Relaxed point defects in Ti3SnO8 (Immm)

Each is one defect in a periodic cell, named by the atoms that it adds and removes. Nearby atoms may have rearranged, and its site needn't be the most stable one. Unless it was free, the lattice is the bulk crystal's, which may come from another functional.

Sc in place of one Ti atom (O168ScSn21Ti62, charge -1), relaxed in r2SCAN:
252
Lattice="-6.0316 0 -13.1369 0 13.129 6.5685 15.0789 -3.2823 -3.2842" pbc="T T T"
O 1.446 -1.313 -13.137
O 4.592 -1.311 -13.136
O 7.465 -1.311 -13.132
Sn -2.981 0.001 -13.139
Ti 0.013 0 -13.137
Sn 3.02 0.002 -13.136
Ti 6.032 0.001 -13.142
Sn 9.048 -0.003 -13.137
O 1.445 1.316 -13.135
O 4.592 1.317 -13.128
O 7.473 1.313 -13.136
O 0.007 3.291 -11.888
O 3.016 3.286 -11.867
O 6.032 3.286 -11.892
O 9.047 3.283 -11.87
O -3.009 0 -11.088
O 0.002 -0.001 -11.123
O 3.016 -0.001 -11.1
O 6.03 0.001 -11.122
O 9.047 -0.004 -11.1
O 6.01 6.538 -11.13
O 9.047 6.576 -11.098
Ti -1.508 -0.001 -9.852
Ti 1.497 -0.002 -9.855
Ti 4.532 0 -9.854
Ti 7.532 0.008 -9.854
Ti 10.564 0.007 -9.852
O -1.574 1.971 -9.852
O 1.577 1.968 -9.854
O 4.457 1.969 -9.853
O 7.609 1.967 -9.853
O 10.484 1.966 -9.853
Ti -3.012 3.284 -9.855
Ti 3.017 3.279 -9.853
Sn 6.035 3.283 -9.853
Ti 9.047 3.308 -9.852
O -4.456 4.595 -9.851
O 4.449 4.588 -9.852
O 7.609 4.59 -9.853
Ti -4.532 6.565 -9.853
Ti -1.502 6.564 -9.851
Ti 1.5 6.563 -9.853
Ti 4.527 6.556 -9.854
Ti 7.524 6.597 -9.856
O 4.431 8.528 -9.853
O 7.492 8.481 -9.853
O 7.604 -1.966 -9.845
O 10.487 -1.966 -9.846
O -4.449 1.972 -9.849
Sn 0.003 3.282 -9.849
O -1.572 4.597 -9.841
O 1.578 4.593 -9.849
O -3.009 0.001 -8.598
O 0.003 -0.001 -8.588
O 3.016 0.002 -8.61
O 6.029 0.002 -8.583
O 9.046 -0.001 -8.607
O 6.009 6.536 -8.578
O -3.016 6.566 -8.607
O 0 6.563 -8.583
O 3.009 6.559 -8.605
O 9.047 6.577 -8.61
O -3.013 3.284 -7.836
O 0.002 3.282 -7.812
O 3.017 3.28 -7.837
O 6.03 3.286 -7.814
O 9.047 3.285 -7.835
O -2.995 9.82 -7.845
O 0.005 9.839 -7.815
O 3.014 9.845 -7.835
O 6.023 9.846 -7.8
O 9.045 9.847 -7.755
O 4.596 -1.312 -6.573
O 7.47 -1.311 -6.57
O 10.623 -1.309 -6.568
Sn -3.016 0.001 -6.568
Ti 0 -0.005 -6.575
Sn 3.017 0 -6.576
Ti 6.032 0.004 -6.569
Sn 9.046 0 -6.571
Ti 12.063 0.004 -6.562
O -1.438 1.314 -6.574
O 1.441 1.314 -6.575
O 4.595 1.314 -6.573
O 7.471 1.315 -6.573
O 10.621 1.316 -6.579
Ti -1.516 3.279 -6.566
Ti 1.517 3.277 -6.565
Ti 4.515 3.282 -6.565
Ti 7.547 3.285 -6.571
Ti 10.546 3.282 -6.568
O -1.441 5.249 -6.567
O 1.439 5.248 -6.566
O 4.588 5.248 -6.559
O 7.471 5.253 -6.57
O 10.621 5.253 -6.57
Sn -3.019 6.563 -6.568
Ti -0.001 6.559 -6.569
Sn 3.013 6.562 -6.568
Ti 6.027 6.562 -6.579
Sn 9.047 6.568 -6.573
O -4.593 7.872 -6.568
O -1.433 7.868 -6.568
O 1.438 7.874 -6.567
O 4.59 7.874 -6.568
O 7.463 7.875 -6.567
O 10.629 7.876 -6.566
Ti -1.514 9.837 -6.568
Ti 1.516 9.844 -6.567
Ti 4.521 9.847 -6.565
Ti 7.55 9.845 -6.553
Ti 10.542 9.847 -6.558
Ti -4.51 9.88 -6.568
O -4.477 11.763 -6.57
O -1.416 11.81 -6.57
O -3.014 3.284 -5.298
O 0.001 3.279 -5.318
O 3.016 3.282 -5.297
O 6.033 3.282 -5.322
O 9.045 3.285 -5.299
O 12.061 3.282 -5.323
O -2.996 9.819 -5.292
O 0.005 9.841 -5.319
O 3.012 9.845 -5.293
O 6.021 9.846 -5.308
O 9.046 9.847 -5.263
O 0.001 0.001 -4.589
O 6.035 0.003 -4.559
O 12.043 0.03 -4.56
O 0.002 6.563 -4.553
O 6.031 6.566 -4.555
O 12.061 6.564 -4.554
O 3.026 0.002 -4.544
O 9.042 0.008 -4.533
O -3.014 6.566 -4.529
O 3.014 6.567 -4.53
O 9.046 6.569 -4.534
O 10.463 -1.962 -3.282
O 13.524 -1.915 -3.283
Ti -1.495 0.001 -3.294
Ti 1.498 0.003 -3.298
Ti 4.526 0.002 -3.288
Ti 7.53 0.004 -3.286
Ti 10.56 0.011 -3.284
Ti 13.557 -0.03 -3.284
O -1.582 1.972 -3.286
O 1.584 1.973 -3.285
O 4.458 1.974 -3.284
O 7.609 1.974 -3.285
O 10.48 1.98 -3.284
O 13.64 1.976 -3.284
Sn 0.001 3.28 -3.279
Ti 3.02 3.286 -3.273
Sn 6.034 3.286 -3.284
Ti 9.048 3.289 -3.283
Sn 12.066 3.285 -3.284
O -1.574 4.596 -3.282
O 1.576 4.595 -3.282
O 4.459 4.6 -3.293
O 7.608 4.601 -3.286
O 10.488 4.599 -3.285
Ti -1.499 6.566 -3.284
Ti 1.501 6.563 -3.281
Ti 4.532 6.566 -3.287
Ti 7.53 6.571 -3.287
Ti 10.563 6.57 -3.286
O -1.573 8.532 -3.274
O 1.576 8.533 -3.279
O 4.453 8.534 -3.28
O 7.606 8.535 -3.277
O 10.485 8.534 -3.279
Ti -3.016 9.845 -3.29
Sn 0.001 9.848 -3.281
Ti 3.015 9.844 -3.283
Sn 6.03 9.848 -3.276
Ti 9.047 9.854 -3.277
O -1.576 11.157 -3.284
O 1.577 11.159 -3.282
O 4.451 11.16 -3.28
O 0.002 0.002 -2.098
O 3.024 0.002 -2.053
O 6.033 0.003 -2.017
O 9.042 0.009 -2.037
O 12.042 0.029 -2.008
O 0.001 6.563 -2.017
O 3.017 6.562 -2.038
O 6.03 6.568 -2.015
O 9.045 6.566 -2.04
O 12.061 6.565 -2.016
O 3.038 3.313 -1.274
O 9.047 3.285 -1.269
O 3.018 9.846 -1.269
O 9.044 9.849 -1.264
O 12.056 9.848 -1.254
O 0.001 3.271 -1.242
O 6.038 3.29 -1.247
O 12.063 3.283 -1.246
O 0.001 9.849 -1.245
O 6.031 9.846 -1.242
Sc 0 0.002 0.001
O 4.616 1.32 0
O 1.555 1.368 0
Ti 1.523 3.252 0.004
Ti 4.52 3.292 0.002
Ti 7.547 3.286 0.001
Ti 10.549 3.284 -0.001
Ti 13.579 3.283 0.001
O 1.438 5.258 0.001
O 4.599 5.261 0
O 7.469 5.255 -0.003
O 10.619 5.251 -0.011
O 13.503 5.253 -0.001
Ti 0 6.542 0.001
Sn 3.012 6.565 0.001
Ti 6.03 6.569 0.001
Sn 9.044 6.567 -0.003
Ti 12.059 6.564 0.003
O -1.437 7.882 0
O 1.438 7.881 0.001
O 4.59 7.879 0.001
O 7.47 7.881 0.002
O 10.622 7.877 0
O 13.496 7.877 -0.003
Ti -1.517 9.842 -0.001
Ti 1.515 9.841 0.002
Ti 4.515 9.848 0.002
Ti 10.556 9.849 0
Ti 7.55 9.85 0.003
O -1.44 11.814 -0.006
O 1.443 11.815 -0.007
O 0 3.271 1.246
O 6.031 9.849 1.248
O 12.056 9.847 1.236
O 0 9.852 1.248
O 3.037 3.311 1.278
O 3.018 9.847 1.27
O 9.045 9.849 1.271
O 0.001 6.565 2.017
O 3.016 6.562 2.039
O 6.031 6.563 2.015
O 9.04 6.557 2.036
O 1.575 8.535 3.284
O 4.455 8.531 3.276
O 7.602 8.532 3.283
Ti 3.015 9.847 3.29
Sn 6.027 9.846 3.284
Ti 9.035 9.848 3.285
Sn 12.028 9.848 3.286
Sn -0.001 9.851 3.285
O 1.582 11.159 3.28
O 4.455 11.159 3.284
O 7.602 11.162 3.285

V in place of one Ti atom (O64Sn8Ti23V, charge +1), loosely relaxed in r2SCAN:
96
Lattice="6.0316 6.5645 -6.5685 6.0316 6.5645 6.5685 6.0316 -6.5645 -6.5685" pbc="T T T"
O 10.491 1.974 -9.867
Ti 10.555 0 -9.842
O 13.638 1.967 -9.826
Ti 15.072 3.282 -9.697
O 9.044 0.007 -8.606
O 12.054 -0.003 -8.577
O 8.946 -3.281 -7.792
O 9.042 3.281 -7.84
O 12.06 3.281 -7.815
O 7.468 -1.365 -6.567
O 10.606 -1.331 -6.566
Sn 9.042 -0.015 -6.569
Ti 12.063 0.021 -6.569
O 7.465 1.301 -6.57
O 10.621 1.309 -6.565
Ti 7.561 3.263 -6.603
Ti 10.533 3.293 -6.598
O 7.465 5.265 -6.571
O 10.622 5.255 -6.567
O 13.498 5.254 -6.567
O 16.655 5.254 -6.566
V 7.695 -3.312 -6.49
Ti 13.532 3.296 -6.546
O 6.117 -3.281 -5.361
O 8.925 -3.284 -5.294
O 6.029 3.283 -5.329
O 9.037 3.282 -5.31
O 12.059 3.283 -5.324
O 6.033 0.002 -4.55
O 6.035 6.56 -4.551
O 12.059 6.571 -4.555
O 9.038 -0.003 -4.53
O 9.037 6.569 -4.531
O 15.077 6.563 -4.53
Ti 15.064 3.283 -3.355
Sn 6.038 -3.282 -3.308
O 4.459 -1.975 -3.296
O 7.607 -1.967 -3.257
Ti 4.524 -0.001 -3.277
Ti 7.525 0 -3.284
Ti 10.553 0.003 -3.283
O 4.444 1.978 -3.261
O 7.606 1.973 -3.279
O 10.484 1.971 -3.291
O 13.64 1.967 -3.294
Sn 6.029 3.283 -3.297
Ti 9.043 3.283 -3.322
Sn 12.065 3.282 -3.282
O 4.444 4.587 -3.261
O 7.606 4.591 -3.279
O 10.484 4.593 -3.291
O 13.64 4.597 -3.293
Ti 7.525 6.565 -3.286
Ti 10.554 6.561 -3.28
Ti 13.557 6.571 -3.293
O 10.469 8.542 -3.297
O 13.633 8.537 -3.287
O 3.012 -0.004 -2.036
O 6.023 0.006 -2.008
O 9.051 0.006 -2.034
O 12.059 0.002 -2.011
O 9.051 6.56 -2.034
O 12.057 6.561 -2.013
O 6.03 3.282 -1.256
O 9.076 3.28 -1.266
O 12.092 3.28 -1.251
O 9.046 9.845 -1.246
O 12.054 9.846 -1.245
Ti 4.644 3.294 -0.051
Ti 10.656 3.263 -0.088
Sn 3.011 0.009 0
Ti 6.03 0.013 -0.001
Sn 9.043 0.008 0.002
O 4.575 1.33 0.003
O 7.466 1.325 -0.001
O 10.629 1.318 0.015
O 1.442 1.373 0.002
Ti 7.655 3.293 0.022
O 7.468 5.241 -0.002
O 10.629 5.241 0.014
Ti 12.062 6.531 -0.002
Sn 9.046 6.556 0.002
O 7.466 7.876 0.003
O 10.625 7.871 0.004
Ti 10.578 9.816 0.027
Ti 12.044 13.091 -0.001
O 6.024 3.283 1.235
O 9.047 3.282 1.276
O 9.047 9.846 1.275
O 6.027 6.56 2.014
O 9.046 6.564 2.039
Ti 9.049 3.282 3.235
Sn 6.023 3.282 3.276
O 4.438 4.587 3.272
O 7.602 4.591 3.282
Ti 7.525 6.557 3.279

V in place of one Ti atom (O64Sn8Ti23V, charge -1, atomic moments summing to 1.9 μB), loosely relaxed in r2SCAN:
96
Lattice="6.0316 6.5645 -6.5685 6.0316 6.5645 6.5685 6.0316 -6.5645 -6.5685" pbc="T T T"
Ti 10.571 -0.004 -9.861
O 10.485 1.969 -9.857
O 13.644 1.969 -9.858
Sn 12.064 3.277 -9.857
O 9.05 -0.002 -8.608
O 9.062 3.275 -7.844
O 12.064 3.278 -7.819
O 15.065 3.273 -7.844
Ti 7.545 -3.323 -6.569
O 7.468 -1.317 -6.571
O 10.627 -1.31 -6.571
Sn 9.039 -0.002 -6.57
O 7.467 1.314 -6.57
O 10.626 1.308 -6.569
Ti 7.543 3.322 -6.57
Ti 10.545 3.283 -6.572
Ti 13.584 3.281 -6.569
O 7.506 5.231 -6.57
O 16.617 5.223 -6.569
O 10.626 5.252 -6.571
O 13.502 5.252 -6.571
V 6.034 6.566 -6.552
O 6.032 -3.279 -5.322
O 6.035 3.278 -5.322
O 9.062 3.275 -5.297
O 12.064 3.28 -5.322
O 15.064 3.272 -5.296
O 6.033 -0.002 -4.55
O 12.065 6.562 -4.555
O 9.048 -0.003 -4.532
O 6.033 6.562 -4.543
O 9.055 6.562 -4.524
O 15.073 6.562 -4.525
Ti 3.017 -3.286 -3.287
O 4.457 -1.972 -3.287
O 7.608 -1.972 -3.287
Ti 4.529 -0.003 -3.297
Ti 7.537 -0.004 -3.299
Ti 10.574 -0.004 -3.26
O 4.458 1.969 -3.289
O 7.609 1.969 -3.289
O 10.486 1.968 -3.286
O 13.643 1.969 -3.284
Ti 3.017 3.278 -3.287
Sn 6.033 3.285 -3.288
Ti 9.049 3.278 -3.288
Sn 12.064 3.278 -3.285
O 4.454 4.593 -3.288
O 7.613 4.592 -3.287
O 10.488 4.592 -3.283
O 13.64 4.592 -3.283
Ti 7.527 6.561 -3.296
Ti 10.564 6.561 -3.283
Ti 13.566 6.561 -3.286
O 10.489 8.534 -3.284
O 13.641 8.533 -3.284
O 3.024 -0.001 -2.046
O 6.033 -0.002 -2.017
O 9.043 -0.001 -2.046
O 6.033 6.564 -2.017
O 9.048 6.564 -2.04
O 12.064 6.563 -2.022
O 3.034 3.288 -1.276
O 6.034 3.282 -1.251
O 9.036 3.285 -1.275
O 12.064 3.282 -1.251
O 12.066 9.842 -1.25
Sn 3.002 0.002 0
Ti 6.033 -0.002 -0.013
Sn 9.066 -0.001 0
O 1.482 1.341 0.001
O 4.596 1.311 -0.001
O 7.471 1.309 -0.001
O 10.594 1.332 0
Ti 10.554 3.246 -0.004
Ti 4.514 3.279 -0.004
Ti 7.552 3.279 -0.001
O 10.628 5.246 -0.003
O 7.472 5.254 -0.002
Ti 6.033 6.563 0.008
Sn 9.059 6.563 -0.002
Ti 12.064 6.568 -0.007
O 7.471 7.872 -0.001
O 10.63 7.878 -0.002
Ti 10.551 9.889 -0.004
O 6.035 3.283 1.247
O 3.035 3.291 1.273
O 9.035 3.287 1.272
O 6.033 6.562 2.014
O 9.05 6.562 2.036
Ti 3.017 3.279 3.28
Sn 6.034 3.284 3.283
O 4.455 4.593 3.286
O 7.612 4.593 3.284
Ti 7.525 6.561 3.305
O 6.034 6.563 4.542

V in place of one Ti atom (O64Sn8Ti23V, charge -3, atomic moments summing to 3.7 μB), loosely relaxed in r2SCAN:
96
Lattice="6.0316 6.5645 -6.5685 6.0316 6.5645 6.5685 6.0316 -6.5645 -6.5685" pbc="T T T"
Ti 10.561 -0.001 -9.859
O 10.494 1.959 -9.858
O 13.636 1.959 -9.857
O 9.042 0 -8.601
O 9.046 -3.275 -7.852
O 9.06 3.272 -7.852
O 12.069 3.276 -7.822
O 15.049 3.271 -7.849
Ti 7.551 -3.321 -6.558
O 7.47 -1.316 -6.566
O 10.627 -1.312 -6.574
Ti 6.033 -0.001 -6.571
Sn 9.045 -0.001 -6.568
Ti 12.063 0.003 -6.566
O 7.471 1.313 -6.566
O 10.627 1.307 -6.573
Ti 7.54 3.316 -6.558
Ti 10.537 3.286 -6.584
Ti 13.591 3.284 -6.559
O 7.51 5.229 -6.566
O 16.62 5.227 -6.574
O 10.621 5.25 -6.574
O 13.507 5.251 -6.567
V 6.034 6.563 -6.566
O 6.027 -3.283 -5.317
O 6.027 3.282 -5.309
O 9.08 3.272 -5.289
O 12.06 3.277 -5.318
O 15.068 3.273 -5.287
O 6.031 0 -4.562
O 12.066 6.565 -4.567
O 9.045 -0.004 -4.537
O 6.03 6.558 -4.543
O 9.055 6.564 -4.531
O 15.079 6.562 -4.533
Sn 6.035 -3.282 -3.283
O 4.463 -1.964 -3.287
O 7.603 -1.964 -3.285
Ti 4.541 -0.006 -3.286
Ti 7.531 -0.006 -3.297
Ti 10.565 -0.001 -3.262
O 4.454 1.964 -3.287
O 7.612 1.964 -3.286
O 10.494 1.958 -3.284
O 13.635 1.958 -3.283
Ti 3.021 3.278 -3.287
Sn 6.034 3.277 -3.283
Ti 9.046 3.278 -3.288
Sn 12.063 3.283 -3.29
O 4.456 4.601 -3.287
O 7.611 4.601 -3.287
O 10.495 4.601 -3.284
O 13.635 4.6 -3.282
Ti 7.531 6.564 -3.305
Ti 10.569 6.558 -3.277
Ti 13.559 6.558 -3.287
O 10.486 8.528 -3.285
O 13.643 8.529 -3.284
O 3.018 -0.001 -2.04
O 6.032 0.002 -2.004
O 9.043 0.001 -2.038
O 6.033 6.561 -2.017
O 9.053 6.562 -2.035
O 12.066 6.567 -2.009
O 6.038 3.284 -1.26
O 9.031 3.291 -1.281
O 12.071 3.28 -1.255
O 12.071 9.845 -1.263
Sn 3.008 0 -0.001
Ti 6.033 0 -0.004
Sn 9.06 -0.001 -0.001
O 1.478 1.334 0.005
O 4.59 1.313 -0.005
O 7.476 1.311 0.003
O 10.591 1.334 -0.006
Ti 10.547 3.244 -0.016
Ti 4.516 3.279 -0.014
Ti 7.55 3.28 0.009
O 10.627 5.249 -0.007
O 7.471 5.253 0.002
Sn 9.053 6.563 -0.004
O 7.471 7.871 0.003
O 10.626 7.877 -0.004
Ti 10.557 9.881 -0.015
O 3.036 3.293 1.28
O 6.028 3.286 1.256
O 9.052 3.29 1.281
O 6.035 6.559 2.014
O 9.056 6.563 2.031
Ti 3.021 3.278 3.279
Sn 6.03 3.278 3.279
Ti 9.046 3.278 3.279
O 4.455 4.602 3.286
O 7.61 4.601 3.286
Ti 7.535 6.563 3.291
O 6.037 6.56 4.541

V in place of one Ti atom (O64Sn8Ti23V, charge -2, atomic moments summing to 2.8 μB), relaxed in r2SCAN:
96
Lattice="6.0316 6.5645 -6.5685 6.0316 6.5645 6.5685 6.0316 -6.5645 -6.5685" pbc="T T T"
Ti 10.577 -0.003 -9.861
O 10.487 1.968 -9.859
O 13.641 1.968 -9.861
Sn 12.064 3.277 -9.853
O 9.046 -0.001 -8.607
O 9.063 3.271 -7.839
O 12.065 3.275 -7.817
O 15.061 3.271 -7.838
Ti 7.547 -3.322 -6.564
O 7.467 -1.316 -6.569
O 10.624 -1.309 -6.573
Sn 9.033 -0.002 -6.571
O 7.467 1.313 -6.568
O 10.624 1.306 -6.57
Ti 7.547 3.321 -6.567
Ti 10.541 3.278 -6.574
Ti 13.588 3.278 -6.563
O 7.521 5.221 -6.569
O 10.629 5.248 -6.571
O 13.502 5.248 -6.569
O 16.61 5.221 -6.572
V 6.035 6.563 -6.566
O 6.031 -3.287 -5.319
O 6.032 3.286 -5.321
O 9.066 3.272 -5.301
O 12.063 3.277 -5.321
O 12.065 6.563 -4.558
O 6.032 -0.002 -4.55
O 9.048 -0.003 -4.533
O 6.032 6.562 -4.547
O 9.053 6.562 -4.527
O 15.078 6.562 -4.527
Ti 3.017 -3.285 -3.286
O 4.46 -1.972 -3.284
O 7.606 -1.972 -3.285
Ti 4.527 -0.002 -3.296
Ti 7.54 -0.003 -3.303
Ti 10.577 -0.002 -3.263
O 4.46 1.969 -3.285
O 7.606 1.969 -3.287
O 10.487 1.967 -3.279
O 13.641 1.967 -3.282
Ti 3.017 3.28 -3.286
Sn 6.033 3.284 -3.288
Ti 9.049 3.28 -3.287
Sn 12.064 3.276 -3.284
O 4.457 4.594 -3.289
O 7.61 4.594 -3.291
O 10.491 4.593 -3.284
O 13.638 4.592 -3.286
Ti 7.519 6.562 -3.3
Ti 10.559 6.562 -3.279
Ti 13.569 6.562 -3.286
O 10.492 8.534 -3.286
O 13.638 8.533 -3.288
O 3.019 0 -2.044
O 6.033 -0.001 -2.012
O 9.045 -0.001 -2.044
O 6.034 6.564 -2.007
O 9.05 6.564 -2.039
O 12.065 6.563 -2.021
O 3.029 3.289 -1.27
O 6.035 3.285 -1.251
O 9.032 3.289 -1.27
O 12.066 3.275 -1.25
O 12.067 9.849 -1.253
Sn 3.014 -0.002 -0.002
Ti 6.034 -0.002 -0.012
Sn 9.055 -0.001 -0.001
O 1.489 1.34 0.002
O 4.597 1.314 -0.002
O 7.47 1.314 0
O 10.579 1.34 -0.001
Ti 10.551 3.242 -0.005
Ti 4.51 3.283 -0.008
Ti 7.557 3.283 0.002
O 10.63 5.249 -0.003
O 7.473 5.256 -0.001
Ti 6.033 6.563 0.006
Sn 9.064 6.563 -0.003
Ti 12.064 6.564 -0.008
O 7.474 7.871 0.002
O 10.63 7.877 -0.002
Ti 10.55 9.885 -0.008
O 6.032 3.287 1.246
O 3.037 3.291 1.268
O 9.035 3.291 1.268
O 9.037 9.837 1.268
O 6.032 6.562 2.005
O 9.052 6.562 2.035
Ti 3.017 3.279 3.282
Sn 6.034 3.285 3.281
O 4.457 4.595 3.291
O 7.61 4.595 3.288
Ti 7.522 6.563 3.297
O 6.035 6.564 4.545

V in place of one Ti atom (O64Sn8Ti23V, atomic moments summing to 1 μB), loosely relaxed in r2SCAN:
96
Lattice="6.0316 6.5645 -6.5685 6.0316 6.5645 6.5685 6.0316 -6.5645 -6.5685" pbc="T T T"
O 12.063 0.007 -11.134
Ti 10.57 0.007 -9.954
O 10.485 1.978 -9.85
O 13.641 1.978 -9.849
O 9.046 0.009 -8.62
O 12.063 0.006 -8.596
O 9.049 -3.28 -7.837
O 9.047 3.293 -7.836
O 12.063 3.295 -7.816
O 15.08 3.293 -7.835
Ti 7.54 -3.279 -6.569
O 7.47 -1.308 -6.569
O 10.624 -1.304 -6.571
Sn 9.041 0.006 -6.591
O 7.469 1.322 -6.569
O 10.623 1.317 -6.571
Ti 7.545 3.316 -6.563
Ti 10.545 3.27 -6.572
Ti 13.582 3.271 -6.57
O 7.462 5.27 -6.575
O 10.619 5.264 -6.571
O 13.508 5.264 -6.571
O 16.664 5.27 -6.572
Ti 6.031 0.025 -6.466
Ti 12.063 6.536 -6.446
O 6.032 -3.275 -5.32
O 9.047 -3.279 -5.296
O 6.033 3.296 -5.322
O 9.047 3.296 -5.3
O 12.064 3.292 -5.324
O 15.077 3.295 -5.298
O 6.032 0.008 -4.552
O 12.064 6.567 -4.553
O 9.05 0.007 -4.545
O 12.063 0.006 -4.533
O 9.047 6.572 -4.536
O 15.079 6.573 -4.536
Ti 10.527 0.006 -3.39
Ti 7.526 6.57 -3.388
Sn 6.031 -3.274 -3.284
O 4.453 -1.958 -3.291
O 7.61 -1.959 -3.29
O 4.454 1.974 -3.292
O 7.609 1.974 -3.291
O 10.486 1.972 -3.279
O 13.639 1.971 -3.278
Sn 6.031 3.287 -3.289
Ti 9.046 3.29 -3.276
Sn 12.064 3.284 -3.287
Ti 15.079 3.293 -3.288
O 4.453 4.602 -3.28
O 7.61 4.602 -3.28
O 10.486 4.601 -3.289
O 13.64 4.601 -3.288
O 10.487 8.543 -3.291
O 13.639 8.544 -3.29
Ti 4.544 0.007 -3.215
Ti 7.518 0.005 -3.216
Ti 10.559 6.57 -3.216
Ti 13.569 6.572 -3.218
O 3.023 0.01 -2.055
O 9.04 0.01 -2.055
O 9.05 6.574 -2.052
O 6.032 0.006 -2.017
O 12.062 0.008 -1.978
O 12.063 6.574 -2.023
O 9.047 3.285 -1.27
O 12.062 3.293 -1.25
O 6.03 3.285 -1.249
O 12.061 9.854 -1.248
V 12.063 0.018 -0.204
Ti 6.032 6.544 -0.136
Sn 2.999 0.013 -0.01
Sn 9.065 0.013 -0.01
O 1.43 1.317 -0.004
O 4.59 1.318 0
O 7.473 1.318 -0.002
O 10.633 1.317 -0.004
Ti 4.518 3.265 -0.01
Ti 7.546 3.264 0.005
Ti 10.557 3.284 -0.003
O 7.47 5.261 -0.004
O 10.625 5.256 -0.001
Sn 9.053 6.57 -0.023
O 7.472 7.882 -0.002
O 10.626 7.886 0.002
Ti 10.551 9.88 -0.008
O 6.033 3.293 1.246
O 9.045 3.286 1.272
O 9.044 6.571 2.023
Ti 7.567 6.572 3.177
Ti 3.015 3.281 3.27
Sn 6.031 3.295 3.285
Ti 9.049 3.283 3.279
O 4.455 4.609 3.291
O 7.608 4.609 3.292

Cu in place of one Sn atom (CuO64Sn7Ti24, charge -3), relaxed in r2SCAN:
96
Lattice="6.0316 6.5645 -6.5685 6.0316 6.5645 6.5685 6.0316 -6.5645 -6.5685" pbc="T T T"
O 10.431 1.913 -9.856
O 13.693 1.915 -9.856
Ti 10.566 0.047 -9.843
O 9.032 -0.023 -8.596
O 9.036 3.28 -7.845
O 12.059 3.28 -7.824
O 7.468 -1.308 -6.552
O 10.625 -1.31 -6.566
Sn 9.046 -0.001 -6.567
O 7.468 1.307 -6.573
O 10.623 1.306 -6.586
Ti 7.556 3.274 -6.559
Ti 10.593 3.281 -6.639
Ti 13.516 3.279 -6.639
O 7.467 5.256 -6.575
O 10.623 5.257 -6.588
O 13.499 5.257 -6.59
O 16.656 5.255 -6.575
Ti 6.03 6.549 -6.554
Ti 7.475 -3.29 -6.496
O 6.027 -3.283 -5.316
O 6.031 3.282 -5.325
O 9.03 3.282 -5.307
O 12.062 3.283 -5.322
O 6.03 0.013 -4.563
O 12.064 0.007 -4.568
O 6.031 6.548 -4.566
O 12.063 6.553 -4.565
O 9.059 0.019 -4.541
O 9.063 6.541 -4.541
O 15.06 6.541 -4.541
Ti 3.148 -3.28 -3.286
Cu 6.029 -3.285 -3.286
Ti 8.911 -3.273 -3.288
O 4.4 -1.917 -3.284
O 7.659 -1.916 -3.283
Ti 4.536 -0.047 -3.285
Ti 7.516 -0.04 -3.294
Ti 10.552 -0.032 -3.272
O 4.452 1.967 -3.286
O 7.608 1.967 -3.284
O 10.487 1.967 -3.288
O 13.639 1.967 -3.286
Ti 3.018 3.284 -3.283
Sn 6.03 3.282 -3.285
Ti 9.044 3.289 -3.287
Sn 12.063 3.28 -3.285
O 4.452 4.594 -3.287
O 7.609 4.594 -3.285
O 10.486 4.592 -3.284
O 13.638 4.594 -3.284
Ti 7.518 6.616 -3.277
Ti 10.55 6.606 -3.288
Ti 13.566 6.602 -3.29
O 10.5 8.521 -3.286
O 13.625 8.521 -3.284
O 3 0.022 -2.028
O 6.029 0.015 -2.009
O 9.064 0.021 -2.029
O 12.061 0.006 -2.01
O 9.062 6.542 -2.029
O 6.03 6.551 -2.01
O 12.062 6.553 -2.005
O 3.034 3.28 -1.268
O 9.032 3.28 -1.263
O 9.055 9.845 -1.278
O 6.031 3.281 -1.246
O 12.061 3.28 -1.247
O 12.063 9.846 -1.241
Sn 3.014 0.001 0
Ti 6.03 0 -0.001
Sn 9.046 0 0
O 1.437 1.307 0.017
O 4.593 1.31 0.004
O 7.467 1.307 0.003
O 10.623 1.307 0.018
Ti 4.48 3.28 -0.015
Ti 7.55 3.282 -0.01
O 7.468 5.257 0.001
O 10.624 5.257 0.017
Ti 6.03 6.559 0.018
Sn 9.046 6.564 0.001
Ti 12.062 6.557 -0.014
O 7.469 7.871 -0.02
O 10.625 7.873 -0.005
Ti 10.518 9.838 0.008
Ti 10.581 3.275 0.061
O 6.033 3.283 1.237
O 3.024 3.282 1.275
O 9.036 3.281 1.275
O 9.062 9.846 1.26
O 9.031 6.584 2.027
Sn 6.031 3.282 3.283
O 4.464 4.603 3.281
O 7.596 4.604 3.283
Ti 7.534 6.529 3.289
